Relaxed structures: P4/nmm NdSF(001) on P-3m1 CaI2(0001)

8 cells of NdSF(001) on 7 of CaI2(0001), with [010] along [1-100]; the film is strained by −0.5% and −1.5% in the plane and +1.2% along its normal. The learned potential PET-MAD placed the film on the substrate, for up to three pairs of terminations. DFT then relaxed up to 6 Å on each side of the interface, with the rest of the substrate held and the rest of the film rigid, and the same atoms of each slab alone.

The interface (21 Ca, 48 F, 42 I, 48 Nd and 48 S atoms), relaxed in r2SCAN+rVV10:
207
Lattice="0 7.7468 0 -15.6542 -3.8734 0 0 0 53.76" pbc="T T F"
I -13.42 -2.585 6.804
I -11.184 1.289 6.804
I -6.711 1.289 6.804
I -2.238 1.289 6.804
I -8.947 5.162 6.804
I -4.475 5.162 6.804
I -0.002 5.162 6.804
Ca -13.421 -0.005 8.57
Ca -8.949 -0.005 8.57
Ca -4.476 -0.005 8.57
Ca -11.185 3.868 8.57
Ca -6.713 3.868 8.57
Ca -2.24 3.868 8.57
Ca -0.004 7.742 8.57
I -11.182 -1.291 10.348
I -6.71 -1.291 10.348
I -13.419 2.583 10.348
I -8.946 2.583 10.348
I -4.473 2.583 10.348
I -0.001 2.583 10.348
I -2.237 6.456 10.348
I -13.418 -2.582 13.812
I -11.182 1.291 13.812
I -6.709 1.291 13.812
I -2.236 1.291 13.812
I -8.945 5.165 13.812
I -4.473 5.165 13.812
I 0 5.165 13.812
Ca -13.418 0 15.591
Ca -8.945 0 15.591
Ca -4.473 0 15.591
Ca 0 0 15.591
Ca -11.182 3.873 15.591
Ca -6.709 3.873 15.591
Ca -2.236 3.873 15.591
I -11.182 -1.291 17.37
I -6.709 -1.291 17.37
I -13.418 2.582 17.37
I -8.945 2.582 17.37
I -4.473 2.582 17.37
I 0 2.582 17.37
I -2.236 6.456 17.37
I -13.429 -2.582 20.803
I -11.182 1.291 20.802
I -6.712 1.283 20.805
I -2.243 1.284 20.805
I -8.956 5.173 20.798
I -4.478 5.176 20.797
I 0 5.173 20.799
Ca -13.404 0.004 22.568
Ca -8.935 -0.004 22.578
Ca -4.479 -0.008 22.582
Ca -0.021 -0.004 22.578
Ca -11.207 3.877 22.568
Ca -6.723 3.883 22.557
Ca -2.233 3.883 22.558
I -15.625 -1.288 24.303
I -13.468 2.577 24.35
I -8.984 2.585 24.301
I -4.478 2.589 24.28
I -11.142 -1.296 24.351
I -6.695 -1.302 24.387
I -2.264 6.445 24.387
S -12.319 0.627 27.577
S -8.405 0.627 27.576
S -4.491 0.627 27.575
S -0.576 0.627 27.576
S -12.317 4.501 27.577
S -8.404 4.502 27.578
S -4.491 4.502 27.578
S -0.577 4.502 27.578
Nd -14.272 -1.31 28.523
Nd -10.359 -1.31 28.512
Nd -6.446 -1.309 28.503
Nd -14.277 2.564 28.512
Nd -10.363 2.564 28.523
Nd -6.449 2.564 28.531
Nd -2.533 2.564 28.531
Nd -2.535 6.437 28.503
F -14.274 -3.247 30.105
F -12.317 -1.31 30.113
F -8.403 -1.31 30.112
F -14.274 0.627 30.105
F -10.361 0.626 30.105
F -6.447 0.625 30.104
F -2.534 0.625 30.104
F -12.319 2.563 30.113
F -8.405 2.563 30.114
F -4.491 2.563 30.114
F -0.577 2.563 30.114
F -10.361 4.501 30.105
F -6.447 4.502 30.105
F -2.534 4.502 30.105
F -4.491 6.437 30.111
F -0.578 6.437 30.112
Nd -12.318 0.626 31.689
Nd -8.404 0.625 31.689
Nd -4.491 0.624 31.689
Nd -0.577 0.625 31.689
Nd -12.318 4.5 31.689
Nd -8.404 4.502 31.689
Nd -4.491 4.502 31.689
Nd -0.577 4.502 31.689
S -14.274 -1.31 32.566
S -10.361 -1.31 32.566
S -6.447 -1.31 32.566
S -14.274 2.563 32.566
S -10.361 2.563 32.566
S -6.447 2.563 32.566
S -2.534 2.563 32.566
S -2.534 6.436 32.566
S -12.318 0.627 34.616
S -8.404 0.626 34.616
S -4.491 0.626 34.616
S -0.577 0.626 34.616
S -12.318 4.5 34.616
S -8.404 4.5 34.616
S -4.491 4.5 34.616
S -0.577 4.5 34.616
Nd -14.274 -1.31 35.492
Nd -10.361 -1.31 35.492
Nd -6.447 -1.31 35.492
Nd -14.274 2.563 35.492
Nd -10.361 2.563 35.492
Nd -6.447 2.563 35.492
Nd -2.534 2.563 35.492
Nd -2.534 6.437 35.492
F -14.274 -3.247 37.082
F -12.318 -1.31 37.081
F -8.404 -1.31 37.081
F -14.274 0.627 37.082
F -10.361 0.627 37.082
F -6.447 0.627 37.082
F -2.534 0.627 37.082
F -12.318 2.563 37.081
F -8.404 2.563 37.081
F -4.491 2.563 37.081
F -0.577 2.563 37.081
F -10.361 4.5 37.082
F -6.447 4.5 37.082
F -2.534 4.5 37.082
F -4.491 6.437 37.081
F -0.577 6.437 37.081
Nd -12.318 0.626 38.671
Nd -8.404 0.626 38.671
Nd -4.491 0.626 38.671
Nd -0.577 0.626 38.671
Nd -12.318 4.5 38.671
Nd -8.404 4.5 38.671
Nd -4.491 4.5 38.671
Nd -0.577 4.5 38.671
S -14.274 -1.31 39.546
S -10.361 -1.31 39.546
S -6.447 -1.31 39.546
S -14.274 2.563 39.546
S -10.361 2.563 39.546
S -6.447 2.563 39.546
S -2.534 2.563 39.546
S -2.534 6.436 39.546
S -12.318 0.627 41.597
S -8.404 0.626 41.597
S -4.491 0.626 41.597
S -0.577 0.626 41.597
S -12.318 4.5 41.597
S -8.404 4.5 41.597
S -4.491 4.5 41.597
S -0.577 4.5 41.597
Nd -14.274 -1.312 42.517
Nd -10.361 -1.312 42.517
Nd -6.447 -1.312 42.517
Nd -14.274 2.562 42.517
Nd -10.361 2.562 42.517
Nd -6.447 2.562 42.517
Nd -2.534 2.562 42.517
Nd -2.534 6.435 42.517
F -14.272 -3.25 44.17
F -12.311 -1.313 44.172
F -8.397 -1.313 44.172
F -14.272 0.623 44.17
F -10.358 0.623 44.17
F -6.445 0.623 44.17
F -2.531 0.623 44.17
F -12.311 2.56 44.172
F -8.397 2.56 44.172
F -4.484 2.56 44.172
F -0.57 2.56 44.172
F -10.358 4.497 44.17
F -6.445 4.497 44.17
F -2.531 4.497 44.17
F -4.484 6.434 44.172
F -0.57 6.434 44.172
Nd -12.313 0.622 45.841
Nd -8.399 0.622 45.841
Nd -4.486 0.622 45.841
Nd -0.572 0.622 45.841
Nd -12.313 4.495 45.841
Nd -8.399 4.495 45.841
Nd -4.486 4.495 45.841
Nd -0.572 4.495 45.841
S -14.27 -1.31 46.819
S -10.356 -1.31 46.819
S -6.442 -1.31 46.819
S -14.27 2.563 46.819
S -10.356 2.563 46.819
S -6.442 2.563 46.819
S -2.529 2.563 46.819
S -2.529 6.437 46.819

The strained slab of P4/nmm NdSF(001) alone (48 F, 48 Nd and 48 S atoms), relaxed in r2SCAN+rVV10:
144
Lattice="0 7.7468 0 -15.6542 -3.8734 0 0 0 33.6" pbc="T T F"
S -12.32 0.63 7.272
S -8.406 0.63 7.272
S -4.493 0.63 7.272
S -0.579 0.63 7.272
S -12.32 4.504 7.272
S -8.406 4.504 7.272
S -4.493 4.504 7.272
S -0.579 4.504 7.272
Nd -14.277 -1.307 8.231
Nd -10.363 -1.307 8.231
Nd -6.449 -1.307 8.231
Nd -14.277 2.567 8.231
Nd -10.363 2.567 8.231
Nd -6.449 2.567 8.231
Nd -2.536 2.567 8.231
Nd -2.536 6.44 8.231
F -14.277 -3.243 9.818
F -12.32 -1.309 9.825
F -8.406 -1.309 9.825
F -14.277 0.63 9.818
F -10.363 0.63 9.818
F -6.45 0.63 9.818
F -2.536 0.63 9.818
F -12.32 2.565 9.825
F -8.406 2.565 9.825
F -4.493 2.565 9.825
F -0.579 2.565 9.825
F -10.363 4.503 9.818
F -6.45 4.504 9.818
F -2.536 4.503 9.818
F -4.493 6.438 9.825
F -0.579 6.438 9.825
Nd -12.32 0.628 11.406
Nd -8.406 0.628 11.406
Nd -4.493 0.628 11.406
Nd -0.579 0.628 11.406
Nd -12.32 4.502 11.406
Nd -8.406 4.502 11.406
Nd -4.493 4.502 11.406
Nd -0.579 4.502 11.406
S -14.277 -1.309 12.284
S -10.363 -1.309 12.284
S -6.45 -1.309 12.284
S -14.277 2.565 12.284
S -10.363 2.565 12.284
S -6.45 2.565 12.284
S -2.536 2.565 12.284
S -2.536 6.438 12.284
S -12.32 0.628 14.334
S -8.407 0.628 14.334
S -4.493 0.628 14.334
S -0.58 0.628 14.334
S -12.32 4.502 14.334
S -8.407 4.502 14.334
S -4.493 4.502 14.334
S -0.58 4.502 14.334
Nd -14.277 -1.309 15.21
Nd -10.363 -1.309 15.21
Nd -6.45 -1.309 15.21
Nd -14.277 2.565 15.21
Nd -10.363 2.565 15.21
Nd -6.45 2.565 15.21
Nd -2.536 2.565 15.21
Nd -2.536 6.438 15.21
F -14.277 -3.245 16.8
F -12.32 -1.308 16.799
F -8.406 -1.308 16.799
F -14.277 0.628 16.8
F -10.363 0.628 16.8
F -6.45 0.628 16.8
F -2.536 0.628 16.8
F -12.32 2.565 16.799
F -8.406 2.565 16.799
F -4.493 2.565 16.799
F -0.579 2.565 16.799
F -10.363 4.502 16.8
F -6.45 4.502 16.8
F -2.536 4.502 16.8
F -4.493 6.438 16.799
F -0.579 6.438 16.799
Nd -12.32 0.628 18.389
Nd -8.407 0.628 18.389
Nd -4.493 0.628 18.389
Nd -0.58 0.628 18.389
Nd -12.32 4.501 18.389
Nd -8.407 4.501 18.389
Nd -4.493 4.501 18.389
Nd -0.58 4.501 18.389
S -14.277 -1.309 19.264
S -10.363 -1.309 19.264
S -6.45 -1.309 19.264
S -14.277 2.565 19.264
S -10.363 2.565 19.264
S -6.45 2.565 19.264
S -2.536 2.565 19.264
S -2.536 6.438 19.264
S -12.32 0.628 21.315
S -8.407 0.628 21.315
S -4.493 0.628 21.315
S -0.58 0.628 21.315
S -12.32 4.502 21.315
S -8.407 4.502 21.315
S -4.493 4.502 21.315
S -0.58 4.502 21.315
Nd -14.277 -1.31 22.235
Nd -10.363 -1.31 22.235
Nd -6.45 -1.31 22.235
Nd -14.277 2.563 22.235
Nd -10.363 2.563 22.235
Nd -6.45 2.563 22.235
Nd -2.536 2.563 22.235
Nd -2.536 6.437 22.235
F -14.274 -3.249 23.888
F -12.313 -1.312 23.89
F -8.4 -1.312 23.89
F -14.274 0.625 23.888
F -10.361 0.625 23.888
F -6.447 0.625 23.888
F -2.533 0.625 23.888
F -12.313 2.562 23.89
F -8.4 2.562 23.89
F -4.486 2.562 23.89
F -0.573 2.562 23.89
F -10.361 4.498 23.888
F -6.447 4.498 23.888
F -2.533 4.498 23.888
F -4.486 6.435 23.89
F -0.573 6.435 23.89
Nd -12.315 0.624 25.559
Nd -8.402 0.624 25.559
Nd -4.488 0.624 25.559
Nd -0.574 0.623 25.559
Nd -12.315 4.497 25.559
Nd -8.402 4.497 25.559
Nd -4.488 4.497 25.559
Nd -0.574 4.497 25.559
S -14.272 -1.309 26.537
S -10.358 -1.309 26.537
S -6.445 -1.309 26.537
S -14.272 2.565 26.537
S -10.358 2.565 26.537
S -6.445 2.565 26.537
S -2.531 2.565 26.537
S -2.531 6.438 26.537
